Relaxed surfaces of Sr2Sc2O5 (C2/m)

Miller indices refer to the conventional cell with roughly a = 11.7 Å, b = 4.2 Å, c = 6.1 Å, beta = 112.9°. A slab's termination, or an adsorbate's site, needn't be the most stable one. Unless it was free, the lattice is the bulk crystal's, which may come from another functional.

A (111) slab (30 O, 12 Sc and 12 Sr atoms), relaxed in r2SCAN:
54
Lattice="6.1054 0 0 0.9304 7.3181 0 0 0 32.6786" pbc="T T F"
O 6.076 4.396 7.936
O 4.992 0.24 8.272
Sr 4.683 2.556 8.649
O 3.268 5.072 8.81
Sc 5.175 5.915 8.931
Sc 1.5 4.084 9.046
Sr 1.107 0.021 9.244
O 0.963 2.346 9.786
O 0.727 5.422 10.325
O 4.463 6.918 10.753
O 3.777 2.789 10.907
Sc 2.828 1.291 11.79
Sr 3.121 5.051 11.809
O 0.934 0.266 11.882
Sc 6.113 6.544 11.938
Sr 5.93 2.712 12.082
O 5.398 5.02 12.939
O 4.417 0.825 13.056
O 2.164 2.428 13.49
O 2.214 5.42 14.031
Sr 0.74 0.402 14.635
Sc 3.759 1.88 14.734
O 5.677 2.729 14.886
Sc 1.376 3.873 14.862
Sr 4.425 5.369 15.177
O 2.965 0.398 15.705
O 3.035 3.376 16.016
O 0.746 4.748 16.663
O 5.991 0.407 16.974
Sr 5.462 2.755 17.502
Sc 2.405 4.25 17.816
O 4.209 5.394 17.792
Sc 6.128 6.243 17.944
Sr 2.111 0.403 18.044
O 1.567 2.703 18.648
O 1.617 5.695 19.189
O 5.469 7.299 19.623
O 4.489 3.103 19.74
Sr 3.957 5.411 20.596
Sc 3.773 1.579 20.741
O 1.917 0.539 20.796
Sr 0.66 3.072 20.87
Sc 0.953 6.832 20.889
O 6.11 5.334 21.771
O 5.424 1.205 21.926
O 3.054 2.702 22.354
O 2.818 5.777 22.893
Sr 1.744 0.784 23.435
Sc 2.281 4.039 23.632
Sc 4.712 2.209 23.747
O 0.514 3.052 23.869
Sr 5.204 5.567 24.029
O 3.965 0.565 24.406
O 3.811 3.727 24.742

A (100) slab (30 O, 12 Sc and 12 Sr atoms), relaxed in r2SCAN:
54
Lattice="6.1012 0 0 0 8.2936 0 0 0 31.1323" pbc="T T F"
O 0.148 0 7.962
Sr 1.416 1.866 8.81
Sr 1.415 6.428 8.813
Sc 4.747 0 9.152
O 2.514 4.147 9.194
O 2.776 0 9.295
O 5.001 2.2 9.395
Sc 4.413 4.147 9.355
O 5.003 6.094 9.396
O 5.03 0 11.236
O 4.818 4.146 11.327
O 1.125 2.068 11.369
Sc 5.287 2.062 11.448
O 1.125 6.225 11.378
Sc 5.286 6.232 11.451
Sr 2.457 0.002 11.742
Sr 2.308 4.145 11.795
O 3.774 2.027 12.96
O 3.772 6.268 12.955
Sr 5.132 0.003 14.147
Sr 5.103 4.144 14.142
Sc 2.283 2.063 14.448
Sc 2.276 6.231 14.435
O 0.333 2.089 14.48
O 0.324 6.205 14.482
O 2.58 4.146 14.622
O 2.558 0.001 14.656
O 2.601 2.075 16.511
O 2.623 6.219 16.476
O 4.858 0.015 16.65
O 4.848 4.131 16.652
Sc 2.899 4.157 16.685
Sc 2.905 8.283 16.698
Sr 0.079 2.076 16.991
Sr 0.05 6.218 16.986
O 1.407 4.194 18.173
O 1.409 8.246 18.178
Sr 2.874 2.076 19.337
Sr 2.725 6.218 19.39
Sc 5.996 4.158 19.684
Sc 5.997 8.282 19.681
O 0.363 2.074 19.805
O 4.057 4.152 19.764
O 4.056 8.288 19.754
O 0.151 6.22 19.896
O 0.178 0.126 21.736
O 0.18 4.021 21.738
Sc 0.769 2.073 21.778
O 2.405 6.22 21.837
O 2.667 2.073 21.938
Sc 0.435 6.221 21.981
Sr 3.766 4.354 22.323
Sr 3.766 8.086 22.319
O 5.033 6.221 23.17

A (221) slab (35 O, 14 Sc and 14 Sr atoms), relaxed in r2SCAN:
63
Lattice="6.1054 0 0 3.269 12.4662 0 0 0 28.4667" pbc="T T F"
O 2.306 8.061 8.138
Sr 7.363 5.909 8.444
O 5.484 9.071 8.952
O 8.154 11.254 9.021
Sc 3.957 7.742 9.122
O 6.218 3.775 9.244
Sc 7.449 9.474 9.311
O 3.424 5.846 9.637
Sr 4.528 1.051 9.873
Sr 4.297 11.029 9.89
Sc 1.385 2.797 10.413
O 6.081 6.429 10.369
Sc 4.924 4.729 10.549
O 0.717 0.95 10.648
O 3.379 3.175 10.567
O 3.103 8.706 10.644
O 6.844 10.107 11.333
Sr 2.071 6.014 11.789
O 6.9 3.793 11.995
Sr 5.393 8.197 11.968
O 3.733 0.63 12.125
Sc 8.458 9.527 12.389
O 4.203 10.663 12.422
Sc 6.145 11.469 12.747
O 4.499 5.165 12.795
Sr 5.954 0.433 13.129
O 7.589 7.929 13.08
Sr 3.178 2.864 13.152
Sc 6.124 4.312 13.816
O 7.76 10.83 13.881
O 1.881 5.246 14.233
O 4.462 7.942 14.187
O 5.405 2.551 14.28
O 5.376 12.128 14.586
Sc 3.743 6.18 14.651
Sr 6.689 7.629 15.315
Sr 3.913 10.059 15.338
O 2.278 2.563 15.386
O 5.368 5.327 15.672
Sc 6.991 11.489 15.719
O 8.933 12.295 16.045
Sc 1.409 0.965 16.078
O 6.134 9.862 16.342
Sr 4.474 2.295 16.499
O 2.967 6.699 16.471
Sr 1.69 4.479 16.678
O 3.023 0.386 17.133
O 0.659 1.786 17.823
O 3.044 9.542 17.819
Sc 4.943 5.763 17.918
O 6.487 7.317 17.899
O 3.786 4.064 18.098
Sc 2.376 7.695 18.054
Sr 5.338 9.441 18.594
Sr 8.839 11.929 18.577
O 6.443 4.646 18.829
Sc 2.418 1.019 19.156
O 3.649 6.717 19.223
Sc 5.91 2.75 19.344
O 4.981 11.704 19.446
O 4.382 1.421 19.515
Sr 2.504 4.583 20.023
O 1.456 2.431 20.329

A (021) slab (30 O, 12 Sc and 12 Sr atoms), relaxed in r2SCAN:
54
Lattice="6.7782 0 0 -1.2608 10.0731 0 0 0 26.8634" pbc="T T F"
O 1.588 8.93 7.842
Sr 4.537 0.602 8.13
Sc 2.572 7.407 8.446
O 0.038 2.274 8.463
O 1.854 5.462 8.526
Sc 1.657 3.406 8.83
O 4.345 8.398 8.778
Sr 1.094 0.012 9.07
O 2.837 1.866 9.211
O 4.832 4.394 9.822
Sr -0.281 6.084 9.919
Sc 5.824 2.806 10.216
O 2.22 7.654 10.427
O 5.388 0.708 10.483
O 0.872 3.771 10.647
Sc 3.982 8.686 10.808
Sr 3.162 5.409 11.207
O 4.99 7.176 11.505
O 0.163 9.685 11.475
Sr 3.182 1.374 11.765
Sc 1.186 8.153 12.197
O 5.537 2.98 12.332
O 0.854 6.081 12.442
O 2.96 9.17 12.615
Sc 0.507 4.02 12.72
Sr 6.547 0.744 13.005
O 1.571 2.481 13.271
O 3.526 4.988 13.592
Sr 5.328 6.724 13.859
Sc 4.59 3.449 14.143
O 0.876 8.372 14.248
O 4.243 1.388 14.422
O -0.44 4.488 14.531
Sc 2.65 9.388 14.667
Sr 1.915 6.095 15.098
O 0.107 0.293 15.358
O 3.673 7.856 15.389
Sr 1.935 2.06 15.657
Sc -0.145 8.855 16.056
O 4.225 3.697 16.216
O -0.29 6.76 16.38
O 1.616 9.887 16.436
Sc 6.052 4.662 16.648
Sr 5.379 1.384 16.944
O 0.265 3.074 17.042
O 2.261 5.603 17.652
Sr 4.003 7.456 17.793
Sc 3.44 4.062 18.033
O -0.509 9.143 18.086
O 3.244 2.006 18.337
Sc 2.525 0.062 18.417
O 5.059 5.195 18.401
Sr 0.56 6.867 18.733
O 2.248 8.612 19.021

A (10-1) slab (40 O, 16 Sc and 16 Sr atoms), relaxed in r2SCAN with the first 30 atoms held:
72
Lattice="8.2936 0 0 0 10.584 0 0 0 27.4919" pbc="T T F"
Sr 0 3.515 11.916
Sr 4.147 3.515 11.916
O 0 6.401 12.127
O 4.147 6.401 12.127
Sc 0 8.48 12.069
Sc 4.147 8.48 12.069
O 2.073 8.246 12.342
O 6.22 8.246 12.342
Sc 2.073 6.168 12.4
Sc 6.22 6.168 12.4
Sr 2.073 0.548 12.553
Sr 6.22 0.548 12.553
O 2.073 2.984 13.154
O 6.22 2.984 13.154
O 0 9.765 13.746
O 4.147 9.765 13.746
O 2.073 5.962 14.338
O 6.22 5.962 14.338
Sr 2.073 8.398 14.939
Sr 6.22 8.398 14.939
Sc 2.073 2.778 15.092
Sc 6.22 2.778 15.092
O 2.073 0.7 15.15
O 6.22 0.7 15.15
Sc 0 0.466 15.423
Sc 4.147 0.466 15.423
O 0 2.545 15.365
O 4.147 2.545 15.365
Sr 0 5.431 15.576
Sr 4.147 5.431 15.576
O 0 10.413 8.05
O 2.113 5.591 8.293
O 6.181 5.591 8.293
Sr 1.854 9.405 8.936
Sr 6.44 9.405 8.936
O 2.176 1.493 9.026
O 6.118 1.493 9.026
Sc 2.079 3.838 9.081
Sc 6.215 3.838 9.081
Sc 0 1.397 9.204
O 0 3.477 9.228
O 4.147 3.49 9.371
Sr 0 6.1 9.438
Sr 4.147 6.218 9.413
Sc 4.147 1.486 9.486
O 4.147 8.79 10.029
O 0 8.434 10.091
O 2.043 4.747 10.893
O 6.251 4.747 10.893
O 0 0.923 11.162
O 4.147 1.153 11.374
O 0 7.793 16.117
O 4.147 8.023 16.33
O 2.104 4.199 16.599
O 6.189 4.199 16.599
O 4.147 0.512 17.401
O 0 0.156 17.463
Sc 0 7.46 18.006
Sr 0 2.728 18.079
Sr 4.147 2.846 18.054
O 0 5.456 18.12
O 4.147 5.469 18.264
Sc 4.147 7.55 18.287
Sc 2.068 5.109 18.411
Sc 6.225 5.109 18.411
O 1.971 7.453 18.466
O 6.322 7.453 18.466
Sr 2.293 10.125 18.556
Sr 6 10.125 18.556
O 2.034 3.355 19.198
O 6.26 3.355 19.198
O 4.147 9.117 19.442

A (40-3) slab (30 O, 12 Sc and 12 Sr atoms), relaxed in r2SCAN with the first 20 atoms held:
54
Lattice="4.1468 0 0 2.0734 16.5636 0 0 0 27.0754" pbc="T T F"
Sr 2.073 11.968 11.649
Sr 4.147 15.002 11.563
O 2.073 1.237 12.298
Sc 4.147 0.958 12.524
O 2.073 6.559 12.46
Sc 2.073 3.291 12.62
O 4.147 10.406 12.572
O 2.073 14.253 12.684
O 4.147 3.012 12.846
Sr 2.073 8.844 13.495
Sr 4.147 5.811 13.58
O 2.073 11.643 14.23
O 4.147 0.402 14.391
O 2.073 4.249 14.504
Sc 4.147 11.364 14.456
O 4.147 8.096 14.616
Sc 2.073 13.697 14.551
O 4.147 13.418 14.777
Sr 4.147 2.687 15.427
Sr 4.147 16.217 15.512
Sr 2.073 10.416 7.947
O 4.147 0.899 8.277
O 2.073 12.879 8.32
O 4.147 10.754 8.738
Sc 4.147 12.968 8.825
Sc 2.073 15.671 8.839
O 4.147 15.083 8.934
O 2.073 6.154 9.154
Sr 2.073 1.44 9.583
Sr 4.147 4.948 9.684
O 2.073 9.603 10.427
Sc 2.073 7.381 10.6
Sc 4.147 9.753 10.613
O 2.073 3.644 10.663
O 4.147 7.772 10.658
O 4.147 12.738 10.712
O 2.073 16.384 10.735
O 2.073 14.834 16.341
O 2.073 1.917 16.363
O 2.073 6.883 16.417
O 4.147 11.011 16.413
Sc 2.073 4.902 16.462
Sc 4.147 7.274 16.476
O 4.147 5.052 16.649
Sr 2.073 9.707 17.392
Sr 4.147 13.215 17.493
O 4.147 8.501 17.921
O 4.147 16.135 18.142
Sc 2.073 15.548 18.236
Sc 2.073 1.687 18.25
O 2.073 3.901 18.337
O 4.147 1.776 18.756
O 2.073 13.756 18.799
Sr 4.147 4.239 19.129
